Relaxed structures: P42/mnm SnO2(100) on P-3m1 SnSe2(0001)

4 cells of SnO2(100) on 5 of SnSe2(0001), with [001] along [1-100]; the film is strained by +3.6% and +0.9% in the plane and −2.6% along its normal. The learned potential PET-MAD placed the film on the substrate, for up to three pairs of terminations. DFT then relaxed up to 6 Å on each side of the interface, with the rest of the substrate held and the rest of the film rigid, and the same atoms of each slab alone.

The strained slab of P42/mnm SnO2(100) alone (64 O and 32 Sn atoms), relaxed in r2SCAN+rVV10:
96
Lattice="0 6.6416 0 -9.5863 -3.3208 0 0 0 32" pbc="T T F"
O -6.33 0.491 6.871
O -1.536 0.491 6.872
O -6.33 3.812 6.871
O -1.536 3.812 6.872
Sn -5.744 -1.169 7.876
Sn -5.744 2.151 7.876
Sn -0.951 2.152 7.876
Sn -0.951 5.472 7.876
O -9.44 -2.829 8.743
O -9.44 0.491 8.743
O -4.647 0.491 8.743
O -4.648 3.812 8.743
O -7.13 -1.169 9.336
O -7.13 2.153 9.336
O -2.337 2.152 9.336
O -2.337 5.473 9.336
Sn -8.067 0.492 10.227
Sn -3.274 0.492 10.227
Sn -8.067 3.813 10.227
Sn -3.274 3.813 10.227
O -8.981 -1.168 11.128
O -4.188 -1.168 11.128
O -8.981 2.153 11.128
O -4.188 2.153 11.128
O -6.578 0.492 11.621
O -1.784 0.492 11.621
O -6.577 3.813 11.621
O -1.784 3.813 11.621
Sn -5.672 -1.169 12.529
Sn -5.672 2.151 12.529
Sn -0.879 2.151 12.529
Sn -0.879 5.472 12.529
O -9.567 -2.824 13.45
O -9.567 0.497 13.45
O -4.774 0.497 13.45
O -4.774 3.818 13.45
O -7.17 -1.163 13.923
O -7.17 2.157 13.923
O -2.377 2.157 13.923
O -2.377 5.478 13.923
Sn -8.069 0.491 14.843
Sn -3.276 0.491 14.843
Sn -8.069 3.812 14.843
Sn -3.276 3.812 14.843
O -8.969 -1.174 15.762
O -4.176 -1.174 15.762
O -8.969 2.147 15.762
O -4.176 2.146 15.762
O -6.571 0.486 16.238
O -1.778 0.486 16.238
O -6.571 3.807 16.238
O -1.778 3.807 16.238
Sn -5.672 -1.169 17.157
Sn -5.672 2.151 17.157
Sn -0.879 2.151 17.157
Sn -0.879 5.472 17.157
O -9.567 -2.824 18.078
O -9.567 0.497 18.078
O -4.774 0.497 18.078
O -4.774 3.818 18.078
O -7.17 -1.163 18.551
O -7.17 2.157 18.551
O -2.377 2.157 18.551
O -2.377 5.478 18.551
Sn -8.069 0.491 19.471
Sn -3.276 0.491 19.471
Sn -8.069 3.812 19.471
Sn -3.276 3.812 19.471
O -8.974 -1.169 20.378
O -4.18 -1.169 20.378
O -8.974 2.152 20.378
O -4.18 2.152 20.378
O -6.583 0.493 20.875
O -1.79 0.493 20.875
O -6.583 3.814 20.875
O -1.79 3.814 20.875
Sn -5.668 -1.168 21.779
Sn -5.668 2.153 21.779
Sn -0.875 2.153 21.779
Sn -0.875 5.474 21.779
O -9.528 -2.828 22.669
O -9.528 0.493 22.669
O -4.735 0.493 22.669
O -4.735 3.814 22.669
O -7.045 -1.167 23.262
O -7.045 2.154 23.262
O -2.252 2.154 23.262
O -2.252 5.475 23.262
Sn -8.136 0.493 24.132
Sn -3.342 0.493 24.132
Sn -8.136 3.814 24.132
Sn -3.342 3.814 24.132
O -8.712 -1.168 25.141
O -3.919 -1.168 25.141
O -8.712 2.153 25.141
O -3.919 2.153 25.141
